Relaxed point defects in La3Ir3O11 (Pn-3)

Each is one defect in a periodic cell, named by the atoms that it adds and removes. Nearby atoms may have rearranged, and its site needn't be the most stable one. Unless it was free, the lattice is the bulk crystal's, which may come from another functional.

One O vacancy (Ir12La12O43, net moment 1.1 μB), relaxed in r2SCAN:
67
Lattice="0 -9.4855 0 -9.5011 0 0 0 0 -9.5199" pbc="T T T"
O -8.741 -2.431 -9.145
O -5.568 -2.31 -9.129
O -2.477 -9.053 -8.758
Ir -2.338 -7.071 -8.661
O -2.327 -5.089 -8.711
O -2.374 -2.306 -8.468
La -5.562 -8.359 -8.427
La -8.424 -5.505 -8.421
O -6.219 -6.153 -8.177
O -3.693 -7.077 -7.17
O -1.02 -7.139 -7.189
Ir -2.395 -3.813 -7.153
O -7.147 -3.648 -7.154
Ir -5.665 -2.304 -7.151
O -7.2 -0.949 -7.215
O -4.369 -0.765 -7.154
Ir -2.383 -0.826 -7.161
O -0.386 -0.677 -7.155
O -4.387 -3.888 -7.101
O -0.399 -3.87 -7.146
Ir -8.644 -2.28 -7.148
O -6.198 -8.1 -6.219
O -8.161 -6.166 -6.216
La -5.848 -5.781 -5.862
O -2.353 -2.326 -5.842
Ir -2.356 -7.081 -5.672
O -2.376 -9.056 -5.586
La -8.415 -8.379 -5.604
O -2.405 -5.109 -5.6
O -5.605 -2.355 -5.168
O -8.727 -2.254 -5.162
La -4.759 -9.444 -4.75
La -0.008 -4.692 -4.772
O -0.8 -7.107 -4.371
O -3.947 -7.04 -4.391
O -7.101 -4.343 -3.964
Ir -7.149 -2.343 -3.879
O -7.142 -0.353 -3.94
La -1.137 -1.08 -3.754
O -7.141 -7.103 -3.686
La -3.716 -3.666 -3.716
O -1.41 -3.366 -3.414
O -3.425 -1.361 -3.407
O -9.115 -8.684 -2.456
O -2.377 -8.385 -2.38
Ir -3.869 -7.087 -2.392
Ir -0.876 -7.098 -2.378
O -2.37 -5.8 -2.359
Ir -7.14 -5.605 -2.364
O -9.114 -5.522 -2.373
O -5.164 -5.535 -2.404
O -8.437 -2.355 -2.389
O -5.852 -2.345 -2.364
Ir -7.138 -8.587 -2.336
O -5.158 -8.647 -2.323
O -3.405 -3.368 -1.403
O -1.396 -1.354 -1.411
La -1.118 -3.69 -1.132
La -3.733 -1.089 -1.113
O -7.21 -7.123 -1.024
Ir -7.147 -2.321 -0.877
O -7.155 -4.316 -0.809
O -7.133 -0.331 -0.728
O -3.938 -7.074 -0.403
O -0.735 -7.08 -0.377
La -0.13 -0.078 -0.105
La -4.751 -4.7 0
